Relaxed structures: C2/m CuNbO3(110) on P4/nmm BaHBr(001)

1 cell of CuNbO3(110) on 2 of BaHBr(001), with [001] along [110]; the film is strained by +1.1% and −4.7% in the plane and +2.5% along its normal. The learned potential PET-MAD placed the film on the substrate, for up to three pairs of terminations. DFT then relaxed up to 6 Å on each side of the interface, with the rest of the substrate held and the rest of the film rigid, and the same atoms of each slab alone.

The interface (12 Ba, 12 Br, 16 Cu, 12 H, 16 Nb and 48 O atoms), relaxed in r2SCAN+rVV10:
116
Lattice="4.5178 4.5178 0 -4.5178 4.5178 0 0 0 60.48" pbc="T T F"
Br -2.26 4.52 7.088
Br 2.258 4.52 7.088
Ba 0 2.261 8.261
Ba 0 6.779 8.261
H 0 0 9.673
H 2.254 2.257 9.673
H 0 4.518 9.673
H 2.254 6.775 9.673
Ba -2.264 4.521 11.091
Ba 2.254 4.521 11.091
Br 0 2.259 12.176
Br 0 6.777 12.176
Br -2.259 4.518 14.467
Br 2.259 4.518 14.467
Ba 0 2.259 15.563
Ba 0 6.777 15.563
H 0 0 16.991
H -2.259 2.259 16.991
H 2.259 2.259 16.991
H 0 4.518 16.991
Ba -2.259 4.518 18.418
Ba 2.259 4.518 18.418
Br 0 2.259 19.515
Br 0 6.777 19.515
Br -2.259 4.518 21.805
Br 2.259 4.518 21.805
Ba 0.004 2.259 22.823
Ba 0.018 6.789 22.986
H -0.024 0.098 24.325
H -2.156 2.234 24.323
H 2.183 2.293 24.343
H 0.042 4.438 24.341
Ba -2.22 4.543 25.681
Ba 2.268 4.506 25.801
Br 0.098 6.866 26.632
Br -0.118 2.154 27.225
O -1.647 4.852 28.216
O 2.502 4.385 28.686
O 1.808 7.032 29.441
Cu 1.056 3.856 29.652
Nb 3.294 5.711 29.666
Nb -2.159 4.412 29.82
O -3.968 5.047 29.844
Cu 0.254 6.421 30.21
O -0.475 3.184 30.413
O -1.387 5.94 30.882
O 3.022 5.587 31.585
O -2.394 3.842 32.03
Cu 1.384 5.115 32.237
O 0.983 2.01 32.542
Nb -0.756 2.744 32.544
Cu 0.559 7.768 32.693
Nb -1.771 5.858 32.877
O -0.154 4.539 33.032
O -0.996 7.362 33.475
O -1.393 2.155 34.192
O -2.343 5.072 34.592
O 1.858 4.458 35.383
Nb 2.575 6.001 35.949
O 1.025 7.31 35.856
Cu 0.311 4.074 36.179
O -0.136 0.827 36.273
Nb -2.925 4.658 36.311
Cu -0.526 6.727 36.621
O -1.252 3.474 36.829
O -2.16 6.227 37.256
O 2.333 5.926 37.985
O -3.092 4.159 38.409
Cu 0.693 5.43 38.611
Nb -1.421 2.979 38.931
O 0.305 2.28 38.962
Cu -0.146 8.094 39.056
Nb -2.411 6.149 39.293
O -0.851 4.841 39.383
O 2.833 3.171 39.853
O -2.001 2.56 40.648
O -2.952 5.477 41.048
O 1.25 4.863 41.839
O 0.417 7.715 42.312
Nb 1.967 6.406 42.405
Cu -0.297 4.48 42.635
O -0.744 1.233 42.729
Nb -3.533 5.064 42.767
Cu -1.134 7.133 43.077
O -1.86 3.879 43.285
O 1.749 2.115 43.712
O 1.724 6.332 44.441
O -3.701 4.564 44.865
Cu 0.085 5.836 45.067
O -0.303 2.686 45.417
Nb -2.029 3.385 45.387
Cu 3.764 3.981 45.512
Nb 1.499 2.036 45.749
O -1.459 5.247 45.838
O 2.225 3.576 46.309
O -2.609 2.966 47.104
O 0.958 1.365 47.504
O 0.52 5.197 48.216
O -0.324 8.002 48.571
Nb 1.302 6.693 48.823
Cu -1.035 4.793 49.01
Nb 0.264 0.717 49.108
O -1.46 1.491 49.13
Cu 2.61 2.967 49.353
O -2.601 4.199 49.679
O 0.921 2.579 49.975
O 0.857 6.671 50.793
O 0.013 0.393 51.182
Cu -0.801 6.178 51.486
Nb 0.713 2.44 51.848
Nb -2.901 3.66 51.945
Cu 2.917 4.396 51.858
O -1.133 2.804 52.158
O -2.383 5.622 52.322
O 1.366 3.926 52.637
O 0.764 7.8 53.382

The strained slab of C2/m CuNbO3(110) alone (16 Cu, 16 Nb and 48 O atoms), relaxed in r2SCAN+rVV10:
80
Lattice="4.5178 4.5178 0 -4.5178 4.5178 0 0 0 38.4" pbc="T T F"
O -1.211 4.753 6.67
O 2.726 4.106 7.443
O 1.929 6.937 7.737
O 0.689 0.73 7.901
Nb -2.08 4.385 8.095
Cu 1.161 3.706 8.225
Nb 3.355 5.612 8.206
Cu 0.377 6.348 8.577
O -0.448 3.124 8.855
O -1.287 5.874 9.249
O 3.167 5.473 10.085
O -2.358 3.837 10.362
Cu 1.475 5.087 10.694
O 1.036 2.042 10.902
Nb -0.698 2.809 10.935
Cu 0.604 7.767 11.046
Nb -1.741 5.865 11.219
O -0.104 4.561 11.468
O -0.953 7.358 11.823
O -1.387 2.164 12.543
O -2.338 5.08 12.944
O 1.864 4.467 13.734
O 1.031 7.319 14.207
Nb 2.581 6.009 14.301
Cu 0.317 4.083 14.53
O -0.13 0.836 14.625
Nb -2.919 4.667 14.662
Cu -0.52 6.736 14.973
O -1.246 3.482 15.18
O -2.155 6.236 15.607
O 2.338 5.935 16.336
O -3.087 4.168 16.76
Cu 0.699 5.439 16.962
O 0.311 2.289 17.313
Nb -1.415 2.988 17.283
Cu -0.14 8.102 17.407
Nb -2.405 6.157 17.644
O -0.845 4.85 17.734
O 2.839 3.179 18.204
O -1.995 2.569 18.999
O -2.946 5.486 19.399
O 1.256 4.872 20.19
O 0.423 7.724 20.663
Nb 1.973 6.415 20.756
Cu -0.292 4.489 20.986
O -0.738 1.241 21.081
Nb -3.527 5.072 21.118
Cu -1.128 7.142 21.429
O -1.854 3.888 21.636
O 1.755 2.124 22.063
O 1.73 6.341 22.792
O -3.695 4.573 23.216
Cu 0.09 5.845 23.418
Nb -2.023 3.393 23.739
O -0.297 2.694 23.769
Cu 3.77 3.99 23.863
Nb 1.505 2.045 24.1
O -1.453 5.255 24.19
O 2.231 3.585 24.66
O -2.603 2.975 25.455
O 0.964 1.373 25.855
O 0.526 5.206 26.567
O -0.319 8.011 26.922
Nb 1.308 6.702 27.175
Cu -1.03 4.802 27.361
Nb 0.269 0.725 27.459
O -1.455 1.5 27.481
Cu 2.616 2.976 27.704
O -2.595 4.208 28.03
O 0.927 2.588 28.327
O 0.863 6.679 29.145
O 0.019 0.402 29.533
Cu -0.795 6.187 29.837
Nb 0.719 2.448 30.199
Cu 2.922 4.405 30.21
Nb -2.895 3.668 30.297
O -1.127 2.813 30.51
O -2.377 5.63 30.673
O 1.372 3.935 30.988
O 0.769 7.809 31.733

The interface (12 Ba, 12 Br, 16 Cu, 12 H, 16 Nb and 48 O atoms), relaxed in r2SCAN+rVV10:
116
Lattice="4.5178 4.5178 0 -4.5178 4.5178 0 0 0 60.48" pbc="T T F"
Br -2.26 4.52 6.782
Br 2.258 4.52 6.782
Ba 0 2.261 7.955
Ba 0 6.779 7.955
H 0 0 9.366
H 2.254 2.257 9.367
H 0 4.518 9.366
H 2.254 6.775 9.367
Ba -2.264 4.521 10.784
Ba 2.254 4.521 10.784
Br 0 2.259 11.87
Br 0 6.777 11.87
Br -2.259 4.518 14.16
Br 2.259 4.518 14.16
Ba 0 2.259 15.257
Ba 0 6.777 15.257
H 0 0 16.684
H -2.259 2.259 16.684
H 2.259 2.259 16.684
H 0 4.518 16.684
Ba -2.259 4.518 18.112
Ba 2.259 4.518 18.112
Br 0 2.259 19.208
Br 0 6.777 19.208
Br -2.259 4.518 21.499
Br 2.259 4.518 21.499
Ba 0.006 2.264 22.554
Ba -0.012 6.77 22.624
H 0.014 0.04 24.011
H 2.209 2.243 24.013
H -2.222 2.273 24.004
H -0.018 4.476 24.01
Ba -2.278 4.482 25.41
Ba 2.29 4.563 25.461
Br -0.072 6.741 26.283
Br 0.091 2.348 26.596
O 2.62 4.986 28.178
O -2.463 3.16 28.626
Cu 0.375 6.946 28.909
Cu 1.163 4.314 29.031
Nb -1.056 1.706 29.294
O 0.644 0.881 29.414
O -1.208 6.248 29.462
O -0.358 3.594 29.752
Nb -2.074 4.721 29.801
O 2.828 5.917 31.043
O -2.359 4.43 31.657
O 1.686 3.652 32.371
Nb 2.333 5.268 32.809
O 0.756 6.566 32.756
Cu 0.115 3.267 33.121
O 4.16 4.656 33.121
Nb -3.193 3.891 33.262
Cu -0.777 5.973 33.556
O -1.489 2.717 33.741
O -2.43 5.472 34.163
O 2.063 5.171 34.892
O -3.362 3.403 35.316
Cu 0.423 4.675 35.518
Nb -1.691 2.223 35.839
O 0.035 1.524 35.869
Cu -0.416 7.338 35.963
Nb -2.68 5.393 36.2
O -1.12 4.085 36.29
O -1.954 6.933 36.76
O 2.247 6.322 37.555
O -3.221 4.721 37.955
O 0.98 4.108 38.746
O 0.148 6.96 39.219
Nb 1.697 5.65 39.312
Cu -0.567 3.724 39.542
O 3.504 4.995 39.637
Nb -3.803 4.308 39.674
Cu -1.404 6.377 39.984
O -2.13 3.123 40.192
O -3.038 5.877 40.619
O 1.455 5.576 41.348
O 0.547 8.326 41.772
Cu -0.185 5.08 41.974
O -0.573 1.93 42.325
Nb -2.299 2.629 42.294
Cu -1.024 7.743 42.419
Nb 1.229 1.281 42.656
O -1.729 4.491 42.746
O 1.955 2.82 43.216
O 1.639 6.728 44.011
O -3.83 5.127 44.411
O 0.372 4.513 45.202
O -0.461 7.365 45.675
Nb 1.089 6.056 45.768
Cu -1.175 4.13 45.998
Nb 0.107 0.196 46.13
O 2.896 5.4 46.092
Cu -2.012 6.783 46.44
O -2.738 3.529 46.648
O 0.871 1.765 47.075
O 0.846 5.982 47.804
O -0.09 8.733 48.225
Cu -0.812 5.472 48.411
Nb -2.942 3.032 48.744
Cu 2.81 3.691 48.839
O -1.235 2.301 48.86
Nb 0.623 1.72 49.103
O -2.358 4.891 49.212
O 1.236 3.333 49.611
O 0.791 7.003 50.384
O 0.121 1.043 50.867
Nb 0.549 6.754 52.27
O 3.319 3.351 52.353
Nb -0.474 0.733 52.588
O 2.308 6.011 52.583
O -0.291 5.268 52.834
Cu 1.783 2.643 53.042
Cu -1.903 4.576 53.156
O -3.554 3.848 53.297
O 0.263 1.949 53.727

The strained slab of C2/m CuNbO3(110) alone (16 Cu, 16 Nb and 48 O atoms), relaxed in r2SCAN+rVV10:
80
Lattice="4.5178 4.5178 0 -4.5178 4.5178 0 0 0 40.32" pbc="T T F"
O 2.664 5.019 7.384
O -2.587 3.087 7.872
Cu 1.152 4.341 8.089
Cu 0.297 6.926 8.152
O 0.628 1.003 8.448
Nb -1.141 1.725 8.516
O -1.284 6.276 8.583
O -0.426 3.648 8.656
Nb -2.181 4.755 8.879
O 2.87 5.932 10.3
O -2.43 4.432 10.747
O 1.684 3.64 11.529
Nb 2.33 5.243 12.021
O 0.771 6.569 11.957
Cu 0.118 3.289 12.308
O 4.16 4.625 12.341
Nb -3.163 3.907 12.411
Cu -0.772 5.979 12.742
O -1.485 2.74 12.926
O -2.43 5.485 13.347
O 2.063 5.184 14.075
O -3.362 3.416 14.499
Cu 0.423 4.688 14.701
Nb -1.691 2.236 15.022
O 0.036 1.537 15.052
Cu -0.416 7.351 15.146
Nb -2.68 5.406 15.383
O -1.12 4.098 15.473
O -1.954 6.946 15.944
O 2.247 6.335 16.738
O -3.221 4.734 17.139
O 0.98 4.121 17.929
O 0.148 6.973 18.402
Nb 1.697 5.663 18.495
Cu -0.567 3.737 18.725
O 3.504 5.008 18.82
Nb -3.803 4.321 18.858
Cu -1.404 6.39 19.168
O -2.13 3.136 19.375
O -3.038 5.89 19.802
O 1.455 5.589 20.531
O 0.547 8.339 20.955
Cu -0.185 5.093 21.157
O -0.573 1.943 21.508
Nb -2.299 2.642 21.478
Cu -1.024 7.756 21.602
Nb 1.229 1.294 21.839
O -1.729 4.504 21.929
O 1.955 2.833 22.399
O 1.639 6.741 23.194
O -3.83 5.14 23.595
O 0.372 4.526 24.385
O -0.461 7.378 24.858
Nb 1.089 6.069 24.951
Cu -1.175 4.143 25.181
Nb 0.107 0.209 25.313
O 2.896 5.413 25.276
Cu -2.012 6.796 25.624
O -2.738 3.542 25.831
O 0.871 1.778 26.258
O 0.846 5.995 26.987
O -0.089 8.746 27.408
Cu -0.812 5.485 27.594
Nb -2.942 3.045 27.927
O -1.235 2.314 28.043
Cu 2.81 3.704 28.022
Nb 0.623 1.733 28.287
O -2.358 4.904 28.396
O 1.236 3.346 28.794
O 0.791 7.016 29.567
O 0.121 1.056 30.051
O 3.319 3.364 31.536
Nb 0.549 6.767 31.453
Nb -0.474 0.746 31.771
O 2.308 6.024 31.767
O -0.291 5.281 32.018
Cu 1.783 2.656 32.225
Cu -1.903 4.589 32.339
O -3.554 3.861 32.48
O 0.263 1.962 32.911
